Relaxed point defects in HgCuInTe3 (I-42d)

Each is one defect in a periodic cell, named by the atoms that it adds and removes. Nearby atoms may have rearranged, and its site needn't be the most stable one. Unless it was free, the lattice is the bulk crystal's, which may come from another functional.

One Te vacancy (Cu16Hg16In16Te47, charge +2), relaxed in r2SCAN:
95
Lattice="0 12.6525 0 12.6525 6.3262 0 3.1631 -3.1631 -19.1654" pbc="T T T"
Hg 9.526 3.237 -19.147
Hg 12.733 12.668 -19.126
Te 10.997 1.5 -17.459
Te 4.551 7.738 -17.517
Te 4.643 1.441 -17.384
Te 8.02 4.875 -17.411
Te 14.309 4.877 -17.428
Te 10.926 7.809 -17.38
Te 14.371 11.153 -17.418
Cu 3.081 0.006 -15.885
In 6.332 3.185 -15.927
In 12.655 3.178 -15.898
Cu 3.143 6.317 -15.865
In 12.666 9.504 -15.922
Cu 9.453 6.316 -15.848
In 5.882 9.061 -15.497
Cu 9.906 13.037 -15.505
Te 4.569 4.762 -14.367
Te 10.884 4.768 -14.358
Te 14.416 7.918 -14.354
Te 14.419 14.231 -14.358
Te 8.061 1.612 -14.334
Te 8.097 7.878 -14.306
Te 10.903 11.058 -14.337
Te 4.521 11.165 -14.344
Cu 3.182 3.183 -12.877
Cu 9.512 3.175 -12.865
Cu 3.187 9.5 -12.879
In 12.668 6.317 -12.777
Cu 9.489 9.499 -12.832
In 12.672 12.653 -12.752
In 6.336 6.246 -12.695
In 6.364 12.655 -12.719
Te 4.621 1.704 -11.321
Te 8.063 4.584 -11.265
Te 14.358 4.61 -11.313
Te 4.631 8.019 -11.32
Te 10.959 8.014 -11.321
Te 8.036 10.94 -11.283
Te 14.367 10.939 -11.311
Te 10.96 14.356 -11.313
Hg 3.154 0.003 -9.579
Hg 6.324 3.125 -9.556
Hg 3.153 6.327 -9.566
Hg 9.5 6.342 -9.554
Hg 6.317 9.469 -9.562
Hg 12.653 9.48 -9.578
Hg 9.506 12.67 -9.562
Hg 12.662 15.802 -9.566
Te 4.862 4.848 -7.853
Te 4.86 11.187 -7.855
Te 1.447 1.449 -7.84
Te 11.195 4.848 -7.847
Te 1.456 7.778 -7.831
Te 7.778 7.78 -7.836
Te 11.192 11.174 -7.849
Te 7.788 14.098 -7.825
In 3.14 3.168 -6.382
In 3.151 9.502 -6.382
In 9.472 9.494 -6.38
In 9.487 15.814 -6.372
Cu 6.311 6.303 -6.3
Cu 12.635 6.308 -6.289
Cu 6.312 12.628 -6.29
Cu 12.64 12.629 -6.291
Te 4.735 1.396 -4.826
Te 1.585 4.933 -4.789
Te 7.91 4.933 -4.805
Te 4.732 7.722 -4.838
Te 11.049 7.717 -4.824
Te 1.58 11.257 -4.794
Te 7.908 11.256 -4.795
Te 11.077 14.047 -4.815
In 6.315 3.15 -3.3
Cu 9.494 6.337 -3.316
Cu 3.178 6.35 -3.318
In 6.317 9.463 -3.295
In 12.62 9.481 -3.289
Cu 3.177 12.671 -3.336
Cu 9.514 12.655 -3.323
In 12.651 15.808 -3.256
Te 1.669 1.433 -1.782
Te 4.714 4.929 -1.787
Te 1.692 7.777 -1.761
Te 8.029 7.802 -1.771
Te 4.599 11.164 -1.782
Te 10.952 11.18 -1.755
Te 8.107 14.203 -1.799
Te 10.944 17.507 -1.775
Hg 2.803 3.54 -0.39
Hg 6.71 12.306 -0.386
Hg 12.554 6.379 -0.028
Hg 3.186 9.427 -0.032
Hg 9.463 9.504 -0.022
Hg 12.653 12.632 -0.021

One Te vacancy (Cu16Hg16In16Te47, charge -2), relaxed in r2SCAN:
95
Lattice="0 12.6525 0 12.6525 6.3262 0 3.1631 -3.1631 -19.1654" pbc="T T T"
Hg 3.317 2.965 -19.109
Hg 6.176 6.431 -19.101
Hg 12.464 6.457 -19.083
Hg 3.234 9.44 -19.129
Hg 8.967 10.11 -19.032
Hg 7.052 -0.59 -18.931
Te 4.893 1.194 -17.532
Te 10.995 1.473 -17.494
Te 14.292 4.927 -17.481
Te 10.681 8.041 -17.533
Te 14.41 11.097 -17.469
Te 7.996 4.877 -17.44
Te 4.678 7.914 -17.288
In 6.787 10.013 -16.242
In 6.311 3.107 -16.024
In 12.665 3.191 -15.967
In 12.599 9.467 -16.025
Cu 3.203 -0.004 -15.931
Cu 3.164 6.308 -15.938
Cu 9.469 6.397 -15.916
Cu 9.843 12.981 -15.568
Te 14.403 7.906 -14.462
Te 4.567 4.714 -14.43
Te 10.863 4.772 -14.431
Te 8.04 7.892 -14.393
Te 4.519 11.038 -14.407
Te 10.884 11.031 -14.351
Te 14.416 14.213 -14.41
Te 8.038 1.59 -14.338
In 6.221 -0.062 -12.856
Cu 3.151 3.154 -12.939
Cu 9.494 3.195 -12.89
In 6.359 6.308 -12.872
In 12.663 6.317 -12.863
Cu 9.441 9.43 -12.892
Cu 3.171 9.472 -12.904
In 12.653 12.662 -12.822
Te 4.628 7.983 -11.352
Te 7.999 10.949 -11.357
Te 4.603 1.705 -11.339
Te 8.001 4.595 -11.309
Te 14.342 4.607 -11.346
Te 10.962 8.007 -11.345
Te 14.344 10.933 -11.349
Te 10.95 14.359 -11.333
Hg 3.154 -0.006 -9.599
Hg 6.308 3.127 -9.57
Hg 3.165 6.312 -9.601
Hg 9.473 6.311 -9.608
Hg 6.307 9.472 -9.617
Hg 12.645 9.46 -9.586
Hg 9.456 12.644 -9.614
Hg 12.66 15.822 -9.578
Te 7.776 7.784 -7.853
Te 1.465 1.455 -7.827
Te 4.836 4.834 -7.827
Te 11.17 4.85 -7.833
Te 1.459 7.773 -7.844
Te 4.852 11.167 -7.84
Te 11.17 11.177 -7.849
Te 7.783 14.096 -7.821
In 3.153 3.141 -6.302
Cu 6.303 6.315 -6.292
Cu 12.639 6.309 -6.277
In 3.145 9.475 -6.337
In 9.466 9.482 -6.346
Cu 6.306 12.632 -6.264
Cu 12.638 12.633 -6.285
In 9.469 15.811 -6.335
Te 1.552 4.912 -4.761
Te 7.901 4.944 -4.783
Te 4.742 7.714 -4.779
Te 11.07 7.729 -4.785
Te 1.565 11.235 -4.774
Te 7.897 11.234 -4.759
Te 11.07 14.047 -4.788
Te 4.738 1.378 -4.749
Cu 3.167 6.324 -3.281
Cu 9.496 6.342 -3.275
Cu 9.508 12.65 -3.281
In 6.341 3.182 -3.191
In 6.281 9.498 -3.164
Cu 3.135 12.63 -3.233
In 12.647 15.796 -3.18
In 12.65 9.455 -3.147
Te 1.731 1.503 -1.678
Te 4.567 4.79 -1.725
Te 1.708 7.773 -1.711
Te 8.014 7.801 -1.72
Te 4.621 11.191 -1.679
Te 10.939 11.178 -1.701
Te 7.986 14.068 -1.744
Te 10.952 17.516 -1.724
Hg 6.219 6.326 -0.05
Hg 9.524 15.711 -0.048

One Te vacancy (Cu16Hg16In16Te47, charge -1, atomic moments summing to 0.7 μB), relaxed in r2SCAN:
95
Lattice="0 12.6525 0 12.6525 6.3262 0 3.1631 -3.1631 -19.1654" pbc="T T T"
Hg 3.304 2.992 -19.138
Hg 12.499 6.416 -19.125
Hg 9.026 10.035 -18.932
Hg 6.978 -0.736 -18.605
Te 4.88 1.225 -17.521
Te 11.004 1.492 -17.499
Te 8.008 4.877 -17.45
Te 14.319 4.935 -17.476
Te 10.738 8.008 -17.526
Te 14.415 11.108 -17.472
Te 4.591 7.83 -17.417
In 6.452 9.792 -16.288
In 6.321 3.126 -16.021
In 12.667 3.211 -15.977
In 12.619 9.48 -16.015
Cu 3.209 0.029 -15.921
Cu 3.142 6.301 -15.901
Cu 9.47 6.405 -15.926
Cu 9.852 12.995 -15.584
Te 8.028 7.986 -14.487
Te 4.577 4.727 -14.429
Te 10.868 4.799 -14.431
Te 14.418 7.924 -14.446
Te 4.546 11.066 -14.419
Te 10.895 11.053 -14.363
Te 14.414 14.236 -14.41
Te 8.058 1.607 -14.349
Cu 3.173 3.166 -12.922
Cu 9.505 3.217 -12.896
In 12.672 6.335 -12.855
In 6.342 6.372 -12.91
Cu 9.449 9.447 -12.912
Cu 3.191 9.48 -12.911
In 6.281 12.612 -12.842
In 12.662 12.678 -12.81
Te 14.363 4.621 -11.36
Te 8.006 4.661 -11.362
Te 10.955 8.02 -11.358
Te 14.35 10.942 -11.351
Te 4.616 1.693 -11.344
Te 4.632 8.005 -11.347
Te 8.017 10.945 -11.346
Te 10.951 14.377 -11.333
Hg 3.162 -0.008 -9.579
Hg 6.324 3.167 -9.617
Hg 3.163 6.312 -9.592
Hg 9.48 6.326 -9.597
Hg 6.321 9.478 -9.595
Hg 12.638 9.477 -9.593
Hg 9.467 12.659 -9.596
Hg 12.677 15.821 -9.581
Te 1.454 1.459 -7.841
Te 4.852 4.839 -7.84
Te 11.176 4.851 -7.838
Te 1.461 7.777 -7.831
Te 7.785 7.787 -7.834
Te 4.85 11.155 -7.824
Te 11.174 11.181 -7.843
Te 7.771 14.121 -7.844
In 3.158 3.141 -6.328
Cu 6.306 6.314 -6.285
Cu 12.639 6.311 -6.279
In 3.154 9.459 -6.307
In 9.478 9.486 -6.331
Cu 6.31 12.641 -6.28
Cu 12.635 12.636 -6.273
In 9.466 15.812 -6.336
Te 4.737 1.38 -4.766
Te 1.569 4.907 -4.768
Te 7.887 4.931 -4.772
Te 11.078 7.725 -4.772
Te 1.566 11.24 -4.77
Te 7.89 11.241 -4.767
Te 11.051 14.042 -4.773
Te 4.748 7.688 -4.745
Cu 9.484 6.343 -3.284
Cu 9.478 12.646 -3.263
In 6.314 3.175 -3.182
Cu 3.21 6.237 -3.237
In 6.287 9.506 -3.171
In 12.674 9.454 -3.152
Cu 3.13 12.648 -3.246
In 12.654 15.79 -3.192
Te 1.778 1.527 -1.655
Te 1.722 7.748 -1.738
Te 7.991 7.784 -1.724
Te 4.633 11.229 -1.689
Te 10.943 11.172 -1.713
Te 7.948 14.061 -1.712
Te 10.935 17.499 -1.747
Te 4.513 4.651 -1.614
Hg 0.028 0.011 -0.055
Hg 6.187 6.292 -0.084
Hg 9.512 15.715 -0.052
Hg 3.09 9.553 -0.007

One Hg vacancy (Cu16Hg15In16Te48, charge -2), relaxed in r2SCAN:
95
Lattice="0 12.6525 0 12.6525 6.3262 0 3.1631 -3.1631 -19.1654" pbc="T T T"
Hg 9.383 3.32 -19.047
Hg 3.282 9.336 -19.043
Te 7.808 5.044 -17.558
Te 10.932 1.488 -17.454
Te 14.363 4.832 -17.465
Te 4.836 7.601 -17.55
Te 4.626 1.497 -17.431
Te 10.913 7.792 -17.436
Te 8.016 11.155 -17.44
Te 14.378 11.182 -17.446
In 6.389 3.222 -16.018
In 12.653 3.161 -15.967
Cu 9.393 6.259 -15.952
Cu 3.223 6.381 -15.952
In 6.265 9.421 -16.02
In 12.654 9.484 -16.004
Cu 3.144 -0.004 -15.91
Cu 9.468 12.65 -15.908
Te 8.096 1.594 -14.394
Te 4.566 4.747 -14.402
Te 10.871 4.76 -14.42
Te 8.096 7.917 -14.395
Te 14.412 7.911 -14.392
Te 4.567 11.074 -14.412
Te 10.901 11.08 -14.407
Te 14.444 14.236 -14.41
In 6.329 0.002 -12.853
Cu 3.18 3.175 -12.901
Cu 9.509 3.182 -12.899
In 6.329 6.33 -12.856
Cu 3.183 9.503 -12.9
Cu 9.51 9.503 -12.904
In 12.667 12.665 -12.851
In 12.648 6.318 -12.846
Te 4.636 1.696 -11.34
Te 8.02 4.629 -11.342
Te 14.348 4.623 -11.336
Te 4.637 8.023 -11.337
Te 10.962 8.023 -11.339
Te 8.025 10.954 -11.345
Te 14.349 10.954 -11.343
Te 10.964 14.351 -11.339
Hg 3.163 0.003 -9.585
Hg 6.331 3.158 -9.586
Hg 3.163 6.327 -9.59
Hg 9.485 6.325 -9.592
Hg 6.334 9.482 -9.585
Hg 12.662 9.48 -9.585
Hg 9.485 12.654 -9.591
Hg 12.66 15.803 -9.576
Te 1.47 1.469 -7.821
Te 4.852 4.841 -7.834
Te 11.179 4.847 -7.839
Te 1.468 7.785 -7.825
Te 7.794 7.787 -7.827
Te 4.855 11.17 -7.839
Te 11.181 11.171 -7.84
Te 7.792 14.118 -7.828
In 3.162 3.161 -6.291
Cu 6.308 6.313 -6.276
Cu 12.638 6.31 -6.277
In 3.162 9.484 -6.306
In 9.48 9.494 -6.313
Cu 6.309 12.641 -6.276
Cu 12.641 12.63 -6.273
In 9.491 15.81 -6.312
Te 7.906 4.931 -4.764
Te 4.749 7.717 -4.759
Te 11.083 7.733 -4.769
Te 1.577 11.256 -4.769
Te 7.901 11.262 -4.76
Te 11.092 14.055 -4.765
Te 4.746 1.375 -4.746
Te 1.582 4.945 -4.746
Cu 9.506 6.335 -3.262
Cu 9.509 12.662 -3.267
In 6.315 3.17 -3.174
Cu 3.095 6.412 -3.209
In 12.674 9.484 -3.168
Cu 3.239 12.562 -3.218
In 6.266 9.554 -3.149
In 12.723 15.758 -3.146
Te 1.705 1.426 -1.727
Te 4.631 4.895 -1.721
Te 7.997 7.793 -1.741
Te 10.982 11.2 -1.709
Te 8.009 14.102 -1.717
Te 10.992 17.513 -1.735
Te 1.88 8.009 -1.605
Te 4.456 10.976 -1.608
Hg 0.155 6.431 -0.125
Hg 6.181 12.557 -0.126
Hg 3.153 3.171 -0.001
Hg 9.461 9.491 -0.003
Hg 9.503 15.831 -0.003

One In vacancy (Cu16Hg16In15Te48, charge -3), relaxed in r2SCAN:
95
Lattice="0 12.6525 0 12.6525 6.3262 0 3.1631 -3.1631 -19.1654" pbc="T T T"
Te 4.62 1.473 -17.425
Te 10.949 1.465 -17.421
Te 8.01 4.866 -17.443
Te 14.346 4.855 -17.433
Te 4.628 7.783 -17.434
Te 10.951 7.791 -17.426
Te 8.019 11.175 -17.438
Te 14.337 11.183 -17.437
Cu 3.142 -0.004 -15.867
In 6.327 3.166 -15.937
In 12.657 3.156 -15.929
Cu 3.139 6.322 -15.873
Cu 9.466 6.321 -15.872
In 6.321 9.484 -15.935
In 12.653 9.484 -15.932
Cu 9.465 12.644 -15.872
Te 8.093 1.586 -14.361
Te 4.576 4.767 -14.373
Te 10.903 4.765 -14.373
Te 8.086 7.907 -14.357
Te 14.414 7.909 -14.354
Te 4.56 11.076 -14.368
Te 10.894 11.086 -14.372
Te 14.424 14.24 -14.355
Cu 3.185 3.183 -12.876
Cu 9.511 3.183 -12.871
Cu 9.51 9.499 -12.868
Cu 3.185 9.496 -12.827
In 6.329 12.652 -12.778
In 12.655 12.658 -12.775
In 12.68 6.304 -12.745
In 6.308 6.353 -12.747
Te 4.617 1.686 -11.317
Te 8.028 4.629 -11.316
Te 14.36 4.625 -11.269
Te 4.627 8.019 -11.26
Te 10.96 8.021 -11.31
Te 8.01 10.933 -11.314
Te 14.369 10.968 -11.317
Te 10.973 14.371 -11.306
Hg 6.311 3.156 -9.551
Hg 12.685 9.479 -9.551
Hg 9.481 12.652 -9.58
Hg 3.363 -0.113 -9.451
Hg 9.484 6.329 -9.514
Hg 2.95 6.44 -9.448
Hg 6.203 9.676 -9.445
Hg 12.782 15.619 -9.445
Te 11.223 4.849 -7.856
Te 4.846 4.871 -7.862
Te 1.478 1.446 -7.849
Te 7.753 7.799 -7.844
Te 11.192 11.19 -7.839
Te 7.783 14.101 -7.821
Te 1.628 7.951 -7.6
Te 4.678 11.007 -7.612
In 3.158 3.17 -6.376
In 9.456 9.497 -6.366
Cu 6.251 12.569 -6.371
Cu 12.684 12.709 -6.367
In 9.515 15.819 -6.366
Cu 6.262 6.342 -6.241
Cu 12.695 6.279 -6.237
Te 4.633 7.838 -4.968
Te 1.708 11.156 -4.952
Te 4.748 1.392 -4.814
Te 7.915 4.936 -4.806
Te 1.587 4.955 -4.803
Te 11.076 7.732 -4.821
Te 7.882 11.258 -4.788
Te 11.101 14.067 -4.793
Cu 3.264 6.39 -3.39
In 6.236 9.376 -3.368
Cu 3.107 12.618 -3.39
In 12.756 15.932 -3.369
In 6.318 3.172 -3.271
Cu 9.508 6.343 -3.307
In 12.672 9.488 -3.272
Cu 9.506 12.665 -3.324
Te 1.715 1.453 -1.775
Te 4.619 4.871 -1.771
Te 1.709 7.802 -1.815
Te 8.021 7.81 -1.772
Te 4.628 11.177 -1.812
Te 10.968 11.186 -1.761
Te 8.02 14.12 -1.765
Te 10.966 17.493 -1.772
Hg 0.038 6.367 -0.058
Hg 3.154 9.5 -0.075
Hg 6.297 12.616 -0.06
Hg 3.152 3.169 -0.037
Hg 6.335 6.333 -0.045
Hg 12.65 6.321 -0.048
Hg 9.482 9.49 -0.034
Hg 9.482 15.833 -0.036

One In vacancy (Cu16Hg16In15Te48, charge -2, atomic moments summing to 0.8 μB), relaxed in r2SCAN:
95
Lattice="0 12.6525 0 12.6525 6.3262 0 3.1631 -3.1631 -19.1654" pbc="T T T"
Te 4.619 1.468 -17.424
Te 10.948 1.463 -17.425
Te 8.012 4.867 -17.443
Te 14.344 4.86 -17.439
Te 4.627 7.781 -17.435
Te 10.947 7.79 -17.424
Te 8.021 11.177 -17.442
Te 14.34 11.183 -17.435
Cu 3.142 -0.005 -15.866
In 6.328 3.166 -15.938
In 12.659 3.156 -15.931
Cu 3.14 6.322 -15.871
Cu 9.465 6.32 -15.868
In 6.321 9.487 -15.936
In 12.652 9.483 -15.932
Cu 9.465 12.645 -15.873
Te 8.095 1.587 -14.361
Te 4.575 4.765 -14.373
Te 10.904 4.763 -14.373
Te 8.086 7.909 -14.357
Te 14.415 7.909 -14.354
Te 4.558 11.075 -14.367
Te 10.891 11.085 -14.372
Te 14.426 14.241 -14.354
Cu 3.185 3.183 -12.875
Cu 9.514 3.182 -12.872
Cu 9.508 9.5 -12.868
In 6.33 0 -12.784
In 12.683 6.302 -12.75
In 6.306 6.355 -12.754
Cu 3.185 9.495 -12.825
In 12.655 12.657 -12.782
Te 4.615 1.684 -11.313
Te 8.027 4.627 -11.318
Te 14.363 4.623 -11.264
Te 4.626 8.021 -11.256
Te 10.961 8.022 -11.312
Te 8.01 10.932 -11.312
Te 14.371 10.97 -11.314
Te 10.977 14.373 -11.304
Hg 6.317 3.153 -9.564
Hg 12.681 9.485 -9.563
Hg 9.482 12.655 -9.589
Hg 3.371 -0.12 -9.454
Hg 9.483 6.331 -9.534
Hg 2.947 6.451 -9.454
Hg 6.196 9.686 -9.458
Hg 12.794 15.612 -9.455
Te 1.482 1.446 -7.853
Te 11.218 4.843 -7.863
Te 4.841 4.872 -7.865
Te 7.754 7.803 -7.851
Te 11.194 11.191 -7.841
Te 7.775 14.097 -7.823
Te 1.63 7.955 -7.585
Te 4.679 11 -7.6
In 3.159 3.168 -6.376
In 9.5 3.171 -6.376
In 9.468 9.489 -6.376
Cu 6.253 12.563 -6.367
Cu 12.683 12.71 -6.367
Cu 6.267 6.344 -6.261
Cu 12.687 6.283 -6.261
Te 4.639 7.825 -4.953
Te 1.694 11.176 -4.938
Te 4.75 1.388 -4.814
Te 1.585 4.957 -4.805
Te 7.903 4.952 -4.801
Te 11.088 7.717 -4.813
Te 7.895 11.253 -4.795
Te 11.09 14.067 -4.802
Cu 3.255 6.393 -3.379
In 6.245 9.391 -3.357
Cu 3.112 12.614 -3.38
In 12.747 15.915 -3.357
In 6.316 3.169 -3.264
Cu 9.508 6.343 -3.303
In 12.677 9.492 -3.266
Cu 9.506 12.665 -3.321
Te 1.718 1.448 -1.776
Te 4.617 4.875 -1.774
Te 1.705 7.801 -1.806
Te 8.021 7.809 -1.775
Te 4.63 11.176 -1.804
Te 10.965 11.185 -1.763
Te 8.023 14.121 -1.766
Te 10.965 17.494 -1.776
Hg 3.153 9.499 -0.064
Hg 6.305 12.621 -0.053
Hg 3.153 3.17 -0.032
Hg 6.335 6.334 -0.038
Hg 12.649 6.321 -0.041
Hg 0.032 6.359 -0.048
Hg 9.477 9.495 -0.028
Hg 9.487 15.83 -0.029

One interstitial Te atom (Cu16Hg16In16Te49, charge -2), relaxed in r2SCAN:
97
Lattice="0 12.6525 0 12.6525 6.3262 0 3.1631 -3.1631 -19.1654" pbc="T T T"
Hg 3.162 -3.16 -19.147
Hg 9.579 9.47 -19.081
Hg 9.488 3.144 -19.016
Hg 15.12 8.921 -18.405
Te 15.003 11.828 -17.992
Te 14.339 4.905 -17.462
Te 10.797 7.511 -17.489
Te 4.772 1.253 -17.361
Te 11.001 1.446 -17.388
Te 7.874 4.87 -17.449
Te 4.835 7.979 -17.413
Te 8.159 11.303 -17.448
In 13.199 8.661 -16.557
In 6.188 3.198 -15.954
In 12.687 3.204 -15.946
In 6.541 9.589 -15.931
Te 12.969 11.364 -15.933
Cu 3.277 -0.197 -15.805
Cu 9.363 6.186 -15.823
Cu 3.255 6.642 -15.833
Cu 9.378 12.807 -15.762
Te 4.443 4.824 -14.409
Te 8.007 1.746 -14.33
Te 10.885 4.727 -14.349
Te 8.116 7.852 -14.32
Te 4.699 10.982 -14.287
Te 14.449 14.402 -14.274
Te 14.551 7.671 -14.228
Te 10.547 11.187 -14.15
Cu 3.156 3.179 -12.888
In 12.6 12.641 -12.905
In 6.357 0.039 -12.789
Cu 9.486 3.212 -12.805
In 6.267 6.311 -12.825
In 12.664 6.259 -12.759
Cu 9.42 9.386 -12.737
Cu 3.232 9.546 -12.748
Te 14.3 10.951 -11.367
Te 4.641 1.738 -11.312
Te 7.99 4.662 -11.293
Te 4.647 8.007 -11.254
Te 10.987 7.992 -11.276
Te 7.988 10.953 -11.252
Te 10.987 14.41 -11.304
Te 14.362 4.614 -11.213
Hg 3.146 0.077 -9.576
Hg 3.105 6.294 -9.612
Hg 9.456 6.348 -9.561
Hg 12.662 9.51 -9.563
Hg 9.517 12.712 -9.632
Hg 6.336 3.152 -9.549
Hg 6.3 9.533 -9.519
Hg 12.633 15.802 -9.511
Te 4.839 4.868 -7.85
Te 11.176 11.219 -7.857
Te 1.464 1.496 -7.798
Te 11.164 4.873 -7.822
Te 1.466 7.772 -7.815
Te 7.781 7.816 -7.809
Te 4.817 11.224 -7.818
Te 7.798 14.101 -7.829
In 9.477 9.546 -6.363
In 9.495 15.799 -6.35
In 3.167 3.194 -6.319
Cu 6.301 6.319 -6.296
Cu 12.637 6.318 -6.283
In 3.14 9.506 -6.349
Cu 12.634 12.637 -6.274
Cu 6.307 12.65 -6.278
Te 11.07 7.777 -4.852
Te 4.763 1.429 -4.78
Te 7.885 4.902 -4.829
Te 1.603 4.966 -4.774
Te 4.753 7.762 -4.813
Te 1.583 11.268 -4.789
Te 7.896 11.281 -4.776
Te 11.092 14.081 -4.783
Cu 9.455 6.379 -3.429
Cu 3.148 6.461 -3.281
Cu 3.186 12.666 -3.305
Cu 9.501 12.688 -3.306
In 6.339 3.174 -3.183
In 6.3 9.52 -3.209
In 12.664 9.498 -3.248
In 12.723 15.8 -3.176
Te 11.014 17.674 -1.916
Te 1.709 1.473 -1.772
Te 4.662 4.946 -1.779
Te 7.929 7.688 -1.826
Te 10.974 11.179 -1.808
Te 1.561 7.648 -1.688
Te 4.638 11.23 -1.72
Te 8.057 14.131 -1.718
Hg 3.028 9.45 -0.167
Hg 9.406 9.429 -0.204
Hg 3.273 3.153 -0.121
Hg 9.555 15.968 -0.149

One interstitial Te atom (Cu16Hg16In16Te49, charge -1, atomic moments summing to 0.6 μB), loosely relaxed in r2SCAN:
97
Lattice="0 12.6525 0 12.6525 6.3262 0 3.1631 -3.1631 -19.1654" pbc="T T T"
Hg 3.179 9.485 -19.162
Hg 9.529 9.477 -19.09
Hg 9.49 3.129 -19.038
Hg 15.387 9.168 -18.689
Te 14.969 11.86 -18.034
Te 14.345 4.868 -17.454
Te 10.856 7.581 -17.487
Te 4.705 1.318 -17.358
Te 10.984 1.446 -17.392
Te 7.92 4.876 -17.448
Te 4.808 7.948 -17.407
Te 8.117 11.296 -17.43
In 13.303 8.71 -16.636
In 6.227 3.22 -15.936
In 12.677 3.185 -15.933
In 6.503 9.569 -15.922
Te 12.931 11.307 -15.895
Cu 3.252 -0.182 -15.822
Cu 9.403 6.229 -15.846
Cu 3.251 6.562 -15.826
Cu 9.381 12.792 -15.772
Te 10.878 4.727 -14.362
Te 4.466 4.81 -14.386
Te 8.011 1.725 -14.33
Te 14.547 7.701 -14.272
Te 8.118 7.863 -14.336
Te 4.673 10.994 -14.305
Te 14.447 14.369 -14.282
Te 10.556 11.213 -14.12
Cu 3.159 3.166 -12.882
In 6.344 0.03 -12.786
Cu 9.481 3.217 -12.813
In 6.285 6.328 -12.809
In 12.653 6.272 -12.784
Cu 3.216 9.541 -12.767
In 12.588 12.679 -12.821
Cu 9.422 9.388 -12.736
Te 14.306 10.947 -11.36
Te 4.635 1.725 -11.308
Te 7.99 4.662 -11.29
Te 4.639 8.014 -11.262
Te 10.987 7.987 -11.277
Te 7.991 10.957 -11.262
Te 10.966 14.441 -11.268
Te 14.355 4.627 -11.242
Hg 3.149 0.054 -9.568
Hg 3.111 6.297 -9.603
Hg 9.464 6.339 -9.553
Hg 12.664 9.5 -9.556
Hg 9.504 12.701 -9.614
Hg 6.327 3.159 -9.55
Hg 6.308 9.514 -9.527
Hg 12.655 15.831 -9.499
Te 11.179 11.214 -7.856
Te 1.462 1.482 -7.797
Te 4.841 4.87 -7.842
Te 11.165 4.877 -7.807
Te 1.469 7.781 -7.814
Te 7.782 7.811 -7.809
Te 4.832 11.213 -7.822
Te 7.789 14.107 -7.828
In 9.479 9.538 -6.364
In 3.163 3.185 -6.324
Cu 6.302 6.321 -6.288
Cu 12.645 6.314 -6.267
In 3.151 9.502 -6.347
Cu 12.635 12.641 -6.277
Cu 6.309 12.65 -6.276
In 9.488 15.8 -6.347
Te 4.757 1.418 -4.779
Te 7.892 4.91 -4.818
Te 1.59 4.957 -4.775
Te 4.748 7.748 -4.797
Te 11.082 7.786 -4.833
Te 1.584 11.252 -4.772
Te 7.899 11.274 -4.772
Te 11.086 14.068 -4.782
Cu 9.476 6.382 -3.418
Cu 3.156 6.408 -3.284
Cu 3.186 12.662 -3.297
Cu 9.5 12.684 -3.3
In 6.33 3.177 -3.2
In 6.303 9.513 -3.208
In 12.671 9.508 -3.223
In 12.705 15.782 -3.176
Te 11.008 17.656 -1.897
Te 1.712 1.474 -1.759
Te 4.654 4.921 -1.762
Te 7.938 7.685 -1.821
Te 10.917 11.148 -1.763
Te 1.58 7.631 -1.689
Te 4.624 11.211 -1.715
Te 8.025 14.114 -1.731
Hg 9.47 15.983 -0.194
Hg 3.228 3.171 -0.088
Hg 3.037 9.437 -0.136
Hg 9.393 9.36 -0.141
